Relaxed structures from a DFT study of Al on Ga's site at the threading edge (a-type) dislocation in GaN (P63mc)

They can include metastable forms and reference structures, such as a clean host or a free molecule. Learned potentials proposed many of the starting structures, and made any amorphous part.

The defect in the dipole's cell (AlGa339N340), relaxed in r2SCAN:
680
Lattice="27.1075 0 -0.0001 1.6682 27.6389 -0.0003 0 0 10.3674" pbc="T T T"
Ga 19.481 0.193 0
Ga 22.838 0.231 0
Ga 16.12 0.285 0
Ga 26.235 0.378 0
Ga 12.718 0.481 0
Ga 2.538 0.552 0
Ga 5.941 0.693 0
Ga 9.314 0.667 0
Ga 7.633 3.457 -0.001
Ga 1.464 17.226 -0.001
Ga 13.753 17.235 -0.001
Ga 4.519 17.374 -0.001
Ga 7.613 17.426 -0.001
Ga 10.705 17.378 0
Ga 18.456 19.749 0.003
Ga 26.871 19.937 0.002
Ga 15.442 19.963 0.001
Ga 2.873 20.085 0
Ga 12.342 20.103 0.001
Ga 6.029 20.168 -0.001
Ga 9.195 20.174 0
Ga 21.127 22.323 0.044
Ga 24.714 22.524 0.004
Ga 17.567 22.563 0.004
Ga 28.11 22.718 -0.001
Ga 14.193 22.764 -0.001
Ga 10.892 22.878 -0.001
Ga 19.437 25.132 0.005
Ga 22.845 25.106 0.005
Ga 16.011 25.343 0.002
Ga 26.275 25.278 0.002
Ga 2.573 25.456 0
Ga 12.623 25.532 0
Ga 5.944 25.587 -0.001
Ga 9.281 25.617 0
Ga 21.173 19.174 0.103
N 18.026 8.428 1.946
N 21.159 8.383 1.946
N 24.297 8.432 1.946
N 14.93 8.564 1.946
N 27.403 8.575 1.944
N 3.317 8.799 1.935
N 11.913 8.779 1.938
N 6.134 9.197 1.886
N 9.095 9.177 1.889
N 19.627 11.177 1.937
N 22.694 11.175 1.937
N 16.586 11.307 1.939
N 25.739 11.307 1.938
N 1.625 11.537 1.937
N 13.597 11.531 1.939
N 4.56 11.831 1.922
N 10.667 11.819 1.923
N 7.618 11.944 1.918
N 21.16 13.922 1.926
N 18.144 14.032 1.93
N 24.178 14.023 1.93
N 15.176 14.288 1.938
N 27.15 14.281 1.937
N 3.021 14.525 1.934
N 12.201 14.524 1.935
N 6.071 14.661 1.932
N 9.158 14.66 1.933
N 19.675 16.714 1.914
N 22.646 16.7 1.899
N 16.753 17.039 1.936
N 25.569 17.019 1.936
N 1.456 17.244 1.939
N 13.76 17.255 1.94
N 4.514 17.385 1.94
N 7.613 17.434 1.94
N 10.71 17.39 1.941
N 21.17 19.472 1.895
N 18.421 19.778 1.933
N 23.899 19.75 1.918
N 26.891 19.949 1.94
N 15.424 19.975 1.942
N 2.881 20.086 1.944
N 12.335 20.107 1.946
N 6.031 20.166 1.946
N 9.193 20.173 1.947
N 19.482 0.17 1.968
N 22.835 0.203 1.966
N 16.124 0.257 1.968
N 26.233 0.343 1.963
N 12.723 0.45 1.968
N 2.535 0.518 1.965
N 9.316 0.644 1.971
N 5.941 0.67 1.97
N 17.84 2.918 1.962
N 21.153 2.89 1.961
N 24.483 2.948 1.961
N 14.499 3.034 1.964
N 0.749 3.084 1.962
N 11.096 3.235 1.969
N 4.168 3.272 1.967
N 7.634 3.446 1.982
N 19.528 5.626 1.956
N 22.787 5.633 1.955
N 16.265 5.698 1.958
N 26.067 5.717 1.957
N 12.963 5.849 1.963
N 2.286 5.878 1.961
N 9.559 6.122 1.974
N 5.703 6.15 1.972
N 21.131 22.312 2.003
N 17.563 22.54 1.968
N 24.721 22.5 1.968
N 14.188 22.746 1.96
N 28.116 22.696 1.957
N 4.328 22.832 1.956
N 7.613 22.891 1.956
N 10.89 22.863 1.957
N 19.44 25.109 1.976
N 22.843 25.082 1.976
N 26.275 25.245 1.966
N 16.014 25.314 1.968
N 2.572 25.424 1.961
N 12.625 25.507 1.965
N 5.942 25.562 1.962
N 9.281 25.596 1.964
Ga 19.491 2.021 2.591
Ga 16.149 2.108 2.592
Ga 22.827 2.051 2.591
Ga 26.197 2.181 2.592
Ga 12.761 2.296 2.594
Ga 2.494 2.358 2.594
Ga 5.926 2.53 2.597
Ga 9.335 2.506 2.598
Ga 21.158 4.732 2.59
Ga 17.88 4.762 2.59
Ga 24.445 4.788 2.59
Ga 0.661 4.919 2.59
Ga 14.579 4.876 2.591
Ga 4.055 5.111 2.595
Ga 11.204 5.076 2.596
Ga 7.643 5.312 2.634
Ga 16.431 7.537 2.592
Ga 19.578 7.466 2.591
Ga 22.743 7.472 2.591
Ga 25.898 7.554 2.591
Ga 1.9 7.7 2.592
Ga 13.332 7.677 2.593
Ga 4.911 7.912 2.591
Ga 10.319 7.89 2.593
Ga 21.16 10.215 2.59
Ga 18.069 10.263 2.591
Ga 24.254 10.266 2.591
Ga 15.021 10.405 2.591
Ga 27.309 10.413 2.59
Ga 3.196 10.639 2.586
Ga 12.03 10.623 2.587
Ga 6.113 10.985 2.586
Ga 9.114 10.971 2.586
Ga 19.624 12.998 2.587
Ga 22.695 12.996 2.587
Ga 16.589 13.14 2.588
Ga 25.735 13.137 2.588
Ga 1.608 13.379 2.586
Ga 13.614 13.376 2.587
Ga 4.58 13.642 2.589
Ga 10.645 13.633 2.589
Ga 7.615 13.743 2.588
Ga 21.16 15.725 2.58
Ga 24.19 15.84 2.582
Ga 18.127 15.851 2.582
Ga 15.187 16.133 2.587
Ga 27.138 16.123 2.586
Ga 3.023 16.352 2.589
Ga 12.198 16.353 2.59
Ga 6.075 16.479 2.59
Ga 9.152 16.479 2.59
Ga 19.716 18.524 2.562
Ga 22.609 18.5 2.559
Ga 16.854 18.884 2.589
Ga 25.462 18.861 2.586
Ga 1.373 19.078 2.59
Ga 13.84 19.092 2.59
Ga 4.476 19.214 2.589
Ga 10.747 19.22 2.59
Ga 7.613 19.262 2.589
Ga 19.213 21.496 2.578
Ga 23.068 21.453 2.576
Ga 26.492 21.748 2.58
Ga 15.802 21.781 2.581
Ga 2.708 21.909 2.585
Ga 12.503 21.934 2.586
Ga 5.985 21.996 2.587
Ga 9.242 22.004 2.588
Ga 21.138 24.18 2.591
Ga 24.602 24.33 2.589
Ga 17.677 24.374 2.589
Ga 28.021 24.523 2.589
Ga 14.274 24.58 2.589
Ga 4.286 24.665 2.589
Ga 7.616 24.729 2.59
Ga 10.932 24.701 2.59
Ga 22.83 26.944 2.591
Ga 19.458 26.971 2.592
Ga 26.232 27.084 2.591
Ga 16.053 27.159 2.592
Ga 2.534 27.259 2.592
Ga 5.932 27.407 2.592
Ga 9.29 27.445 2.592
Ga 12.652 27.354 2.592
Ga 7.609 8.458 2.716
N 21.159 4.747 4.548
N 17.882 4.776 4.549
N 24.443 4.807 4.547
N 0.654 4.942 4.549
N 16.439 7.533 4.537
N 19.58 7.467 4.539
N 22.741 7.474 4.538
N 25.89 7.553 4.536
N 1.88 7.69 4.531
N 13.35 7.664 4.533
N 4.874 7.886 4.52
N 10.353 7.863 4.523
N 7.607 8.162 4.509
N 21.16 10.207 4.532
N 18.064 10.251 4.533
N 24.258 10.256 4.532
N 15.013 10.385 4.532
N 27.316 10.396 4.531
N 3.205 10.619 4.526
N 12.021 10.601 4.529
N 6.128 10.943 4.503
N 9.098 10.927 4.505
N 19.617 12.983 4.524
N 22.701 12.981 4.523
N 16.572 13.117 4.527
N 25.751 13.117 4.526
N 1.624 13.357 4.529
N 13.598 13.352 4.53
N 4.595 13.619 4.521
N 10.63 13.608 4.523
N 7.614 13.722 4.518
N 21.16 15.702 4.511
N 18.106 15.822 4.514
N 24.208 15.813 4.515
N 15.176 16.11 4.53
N 27.148 16.101 4.528
N 3.033 16.334 4.53
N 12.187 16.333 4.531
N 6.079 16.466 4.529
N 9.147 16.465 4.53
N 22.637 18.446 4.468
N 19.681 18.467 4.478
N 25.454 18.84 4.527
N 16.861 18.861 4.531
N 1.369 19.064 4.537
N 13.844 19.076 4.538
N 4.475 19.208 4.538
N 10.747 19.213 4.539
N 7.614 19.258 4.538
N 2.703 21.921 4.549
N 12.507 21.942 4.55
N 5.984 22.007 4.547
N 9.244 22.014 4.548
N 19.491 2.042 4.556
N 16.147 2.132 4.557
N 22.828 2.075 4.554
N 26.198 2.213 4.553
N 12.758 2.326 4.56
N 2.495 2.391 4.558
N 9.332 2.529 4.568
N 5.927 2.555 4.568
N 14.584 4.894 4.551
N 4.049 5.137 4.558
N 11.207 5.101 4.56
N 7.639 5.324 4.593
N 19.211 21.519 4.565
N 23.07 21.482 4.566
N 15.809 21.79 4.554
N 26.485 21.76 4.553
N 21.137 24.19 4.574
N 17.675 24.405 4.561
N 24.602 24.363 4.56
N 14.273 24.605 4.556
N 28.021 24.553 4.554
N 4.288 24.69 4.553
N 7.618 24.749 4.553
N 10.931 24.721 4.554
N 19.456 26.994 4.563
N 22.83 26.966 4.562
N 26.234 27.118 4.556
N 16.049 27.19 4.559
N 2.537 27.294 4.555
N 5.935 27.435 4.558
N 12.648 27.382 4.56
N 9.29 27.468 4.559
Ga 19.481 0.193 5.184
Ga 22.838 0.231 5.184
Ga 16.12 0.285 5.184
Ga 26.235 0.378 5.184
Ga 12.718 0.481 5.184
Ga 2.538 0.552 5.184
Ga 5.941 0.693 5.184
Ga 9.314 0.667 5.184
Ga 17.84 2.938 5.182
Ga 21.155 2.91 5.181
Ga 24.484 2.973 5.181
Ga 0.749 3.115 5.181
Ga 14.498 3.059 5.181
Ga 4.168 3.307 5.181
Ga 11.095 3.266 5.181
Ga 7.633 3.457 5.183
Ga 19.53 5.635 5.179
Ga 22.787 5.644 5.179
Ga 16.27 5.706 5.178
Ga 26.063 5.729 5.176
Ga 2.279 5.89 5.172
Ga 12.969 5.858 5.173
Ga 9.557 6.146 5.17
Ga 5.704 6.18 5.169
Ga 18.027 8.421 5.181
Ga 21.159 8.379 5.181
Ga 24.296 8.427 5.18
Ga 14.934 8.548 5.182
Ga 27.399 8.562 5.18
Ga 3.309 8.778 5.179
Ga 11.921 8.755 5.18
Ga 6.164 9.14 5.157
Ga 9.062 9.119 5.159
Ga 19.623 11.163 5.182
Ga 22.698 11.162 5.181
Ga 16.576 11.288 5.182
Ga 25.749 11.289 5.181
Ga 1.636 11.515 5.178
Ga 13.587 11.507 5.179
Ga 4.58 11.803 5.174
Ga 10.646 11.789 5.175
Ga 7.617 11.919 5.173
Ga 21.16 13.902 5.179
Ga 18.128 14.008 5.181
Ga 24.192 14.002 5.18
Ga 15.16 14.264 5.179
Ga 27.166 14.259 5.178
Ga 3.037 14.503 5.18
Ga 12.184 14.5 5.18
Ga 6.078 14.645 5.179
Ga 9.15 14.644 5.18
Ga 19.659 16.671 5.175
Ga 22.66 16.665 5.188
Ga 16.743 17.017 5.18
Ga 25.578 16.999 5.177
Ga 1.463 17.226 5.183
Ga 13.753 17.235 5.183
Ga 4.519 17.374 5.183
Ga 7.613 17.426 5.183
Ga 10.705 17.378 5.183
Ga 23.86 19.721 5.19
Ga 18.456 19.75 5.183
Ga 26.871 19.938 5.184
Ga 15.442 19.963 5.185
Ga 2.873 20.085 5.184
Ga 12.342 20.103 5.184
Ga 6.029 20.168 5.183
Ga 9.195 20.174 5.183
Ga 21.125 22.323 5.225
Ga 24.715 22.524 5.186
Ga 17.567 22.564 5.187
Ga 28.11 22.719 5.182
Ga 14.193 22.764 5.183
Ga 4.326 22.85 5.182
Ga 7.614 22.907 5.182
Ga 10.893 22.878 5.182
Ga 19.437 25.132 5.19
Ga 22.845 25.106 5.189
Ga 16.011 25.343 5.186
Ga 26.276 25.278 5.186
Ga 2.573 25.456 5.184
Ga 12.623 25.532 5.184
Ga 5.944 25.587 5.183
Ga 9.281 25.617 5.183
Ga 21.167 19.178 5.312
N 26.232 0.342 7.147
N 2.535 0.518 7.148
N 17.841 2.918 7.146
N 21.153 2.89 7.145
N 24.483 2.947 7.144
N 14.499 3.034 7.148
N 0.749 3.084 7.145
N 19.528 5.627 7.139
N 22.787 5.633 7.139
N 16.265 5.698 7.142
N 26.067 5.717 7.14
N 12.963 5.849 7.146
N 2.285 5.878 7.144
N 18.026 8.429 7.13
N 21.159 8.384 7.13
N 24.297 8.433 7.129
N 14.93 8.564 7.129
N 27.402 8.575 7.128
N 3.317 8.799 7.119
N 11.913 8.779 7.122
N 6.134 9.197 7.07
N 9.095 9.177 7.073
N 19.628 11.18 7.121
N 22.694 11.178 7.121
N 16.586 11.307 7.123
N 25.738 11.31 7.122
N 1.625 11.536 7.121
N 13.598 11.531 7.122
N 4.56 11.831 7.105
N 10.667 11.819 7.107
N 7.618 11.944 7.101
N 21.163 13.93 7.109
N 18.143 14.031 7.114
N 24.174 14.032 7.113
N 15.176 14.288 7.122
N 27.15 14.28 7.12
N 3.02 14.525 7.118
N 12.202 14.524 7.119
N 6.071 14.661 7.116
N 9.158 14.66 7.116
N 19.671 16.711 7.093
N 22.646 16.755 7.112
N 16.753 17.039 7.121
N 25.573 17.015 7.116
N 1.457 17.243 7.123
N 13.76 17.255 7.124
N 4.514 17.385 7.124
N 7.614 17.434 7.124
N 10.71 17.39 7.124
N 21.192 19.434 7.106
N 23.873 19.711 7.121
N 18.427 19.775 7.114
N 26.885 19.946 7.123
N 15.426 19.975 7.125
N 2.879 20.086 7.128
N 12.335 20.107 7.13
N 6.03 20.165 7.13
N 9.193 20.173 7.131
N 14.188 22.746 7.143
N 28.115 22.694 7.141
N 4.327 22.831 7.14
N 7.613 22.891 7.14
N 10.89 22.863 7.141
N 26.273 25.242 7.15
N 2.571 25.423 7.145
N 12.625 25.507 7.148
N 5.942 25.562 7.146
N 9.281 25.596 7.148
N 19.482 0.169 7.151
N 22.835 0.201 7.15
N 16.125 0.256 7.152
N 12.723 0.45 7.151
N 9.316 0.644 7.155
N 5.941 0.67 7.154
N 11.096 3.235 7.152
N 4.168 3.272 7.151
N 7.634 3.445 7.165
N 9.559 6.122 7.158
N 5.702 6.15 7.156
N 21.129 22.303 7.184
N 17.563 22.538 7.152
N 24.717 22.491 7.15
N 19.441 25.106 7.16
N 22.842 25.079 7.16
N 16.014 25.313 7.151
Al 22.603 18.519 7.74
Ga 19.491 2.021 7.775
Ga 22.827 2.05 7.775
Ga 16.149 2.107 7.775
Ga 26.197 2.181 7.776
Ga 12.761 2.296 7.778
Ga 2.494 2.358 7.778
Ga 5.926 2.53 7.781
Ga 9.335 2.506 7.781
Ga 21.158 4.732 7.774
Ga 17.88 4.761 7.774
Ga 24.445 4.788 7.773
Ga 0.66 4.919 7.774
Ga 14.579 4.876 7.774
Ga 4.055 5.111 7.778
Ga 11.204 5.076 7.779
Ga 7.643 5.312 7.818
Ga 16.431 7.538 7.776
Ga 19.578 7.466 7.775
Ga 22.743 7.472 7.775
Ga 25.898 7.554 7.775
Ga 1.9 7.7 7.775
Ga 13.332 7.677 7.777
Ga 4.911 7.912 7.775
Ga 10.319 7.89 7.777
Ga 21.16 10.216 7.774
Ga 18.07 10.264 7.775
Ga 24.253 10.267 7.774
Ga 15.021 10.404 7.775
Ga 27.308 10.415 7.774
Ga 3.196 10.639 7.77
Ga 12.031 10.623 7.771
Ga 6.113 10.985 7.769
Ga 9.114 10.971 7.77
Ga 19.627 13.003 7.771
Ga 22.695 12.999 7.771
Ga 16.589 13.139 7.772
Ga 25.732 13.141 7.771
Ga 1.607 13.379 7.77
Ga 13.614 13.377 7.771
Ga 4.58 13.642 7.772
Ga 10.645 13.633 7.773
Ga 7.615 13.743 7.772
Ga 21.164 15.737 7.76
Ga 18.127 15.849 7.767
Ga 24.185 15.85 7.764
Ga 15.187 16.134 7.771
Ga 27.138 16.121 7.77
Ga 3.023 16.352 7.773
Ga 12.198 16.353 7.774
Ga 6.075 16.479 7.774
Ga 9.152 16.479 7.774
Ga 19.714 18.517 7.751
Ga 16.856 18.885 7.772
Ga 25.461 18.854 7.77
Ga 1.37 19.077 7.773
Ga 13.841 19.091 7.774
Ga 4.475 19.214 7.773
Ga 10.747 19.22 7.773
Ga 7.613 19.262 7.773
Ga 23.067 21.443 7.76
Ga 19.211 21.494 7.762
Ga 26.492 21.745 7.765
Ga 15.802 21.781 7.766
Ga 2.707 21.909 7.769
Ga 12.502 21.933 7.77
Ga 5.985 21.996 7.771
Ga 9.242 22.004 7.771
Ga 21.138 24.174 7.774
Ga 24.6 24.324 7.772
Ga 17.677 24.373 7.773
Ga 28.021 24.521 7.773
Ga 14.274 24.58 7.773
Ga 4.286 24.665 7.773
Ga 7.616 24.729 7.773
Ga 10.932 24.701 7.773
Ga 22.83 26.942 7.775
Ga 19.458 26.97 7.775
Ga 26.231 27.082 7.775
Ga 16.054 27.158 7.776
Ga 2.534 27.258 7.775
Ga 5.932 27.406 7.775
Ga 9.29 27.445 7.776
Ga 12.652 27.354 7.776
Ga 7.609 8.458 7.9
N 22.636 18.446 9.603
N 19.491 2.042 9.739
N 16.147 2.132 9.74
N 22.828 2.075 9.738
N 26.198 2.213 9.737
N 12.758 2.326 9.743
N 2.495 2.391 9.741
N 21.159 4.747 9.732
N 17.882 4.776 9.733
N 24.443 4.806 9.731
N 0.654 4.942 9.733
N 14.584 4.894 9.735
N 4.049 5.137 9.742
N 11.207 5.1 9.744
N 16.439 7.533 9.721
N 19.58 7.467 9.722
N 22.741 7.474 9.722
N 25.89 7.553 9.719
N 1.88 7.69 9.714
N 13.35 7.664 9.717
N 4.874 7.885 9.704
N 10.353 7.863 9.707
N 7.607 8.162 9.693
N 21.16 10.207 9.716
N 18.064 10.251 9.716
N 24.259 10.255 9.715
N 15.013 10.385 9.716
N 27.316 10.396 9.714
N 3.205 10.619 9.71
N 12.021 10.601 9.712
N 6.128 10.943 9.687
N 9.098 10.927 9.689
N 19.617 12.982 9.707
N 22.702 12.981 9.707
N 16.572 13.116 9.711
N 25.751 13.116 9.709
N 1.624 13.357 9.713
N 13.598 13.352 9.714
N 4.595 13.618 9.705
N 10.63 13.608 9.706
N 7.614 13.722 9.701
N 21.156 15.699 9.689
N 18.105 15.82 9.699
N 24.213 15.81 9.695
N 15.176 16.11 9.714
N 27.149 16.1 9.713
N 3.034 16.334 9.714
N 12.187 16.333 9.715
N 6.079 16.466 9.713
N 9.147 16.465 9.713
N 19.673 18.46 9.665
N 25.457 18.836 9.712
N 16.861 18.862 9.714
N 1.369 19.065 9.72
N 13.843 19.076 9.721
N 4.475 19.208 9.722
N 10.747 19.213 9.722
N 7.614 19.258 9.722
N 19.212 21.517 9.75
N 23.068 21.485 9.747
N 15.809 21.791 9.738
N 26.485 21.759 9.737
N 2.703 21.921 9.733
N 12.507 21.942 9.734
N 5.984 22.007 9.731
N 9.244 22.014 9.731
N 17.675 24.404 9.744
N 24.602 24.362 9.743
N 14.273 24.606 9.74
N 28.021 24.553 9.737
N 4.287 24.69 9.736
N 7.618 24.749 9.736
N 10.931 24.721 9.737
N 19.456 26.993 9.746
N 22.83 26.966 9.746
N 26.234 27.118 9.74
N 16.049 27.19 9.743
N 2.537 27.293 9.739
N 5.935 27.435 9.742
N 12.647 27.382 9.743
N 9.29 27.468 9.743
N 9.332 2.529 9.752
N 5.927 2.555 9.751
N 7.639 5.324 9.777
N 21.137 24.189 9.757
Ga 6.164 9.14 10.341
Ga 9.062 9.119 10.343
Ga 22.66 16.665 10.346
Ga 17.84 2.938 10.365
Ga 21.155 2.91 10.365
Ga 24.484 2.973 10.364
Ga 0.749 3.115 10.364
Ga 14.498 3.059 10.365
Ga 4.168 3.307 10.364
Ga 11.095 3.266 10.365
Ga 19.53 5.635 10.363
Ga 22.787 5.644 10.362
Ga 16.27 5.706 10.361
Ga 26.063 5.729 10.36
Ga 2.279 5.89 10.355
Ga 12.969 5.858 10.357
Ga 9.556 6.146 10.354
Ga 5.705 6.18 10.353
Ga 18.027 8.421 10.365
Ga 21.159 8.379 10.364
Ga 24.296 8.426 10.364
Ga 14.934 8.548 10.365
Ga 27.399 8.561 10.364
Ga 3.309 8.777 10.362
Ga 11.921 8.755 10.364
Ga 19.622 11.163 10.365
Ga 22.698 11.162 10.365
Ga 16.575 11.287 10.365
Ga 25.749 11.289 10.364
Ga 1.636 11.515 10.362
Ga 13.587 11.507 10.362
Ga 4.58 11.803 10.358
Ga 10.646 11.789 10.359
Ga 7.617 11.919 10.357
Ga 21.159 13.901 10.363
Ga 18.128 14.007 10.364
Ga 24.192 14.001 10.364
Ga 15.16 14.264 10.362
Ga 27.166 14.258 10.362
Ga 3.037 14.503 10.363
Ga 12.184 14.5 10.364
Ga 6.078 14.645 10.363
Ga 9.15 14.644 10.363
Ga 19.658 16.667 10.363
Ga 16.743 17.017 10.362
Ga 25.579 16.997 10.363
Ga 23.857 19.719 10.355
Ga 4.326 22.85 10.366
Ga 7.614 22.907 10.366
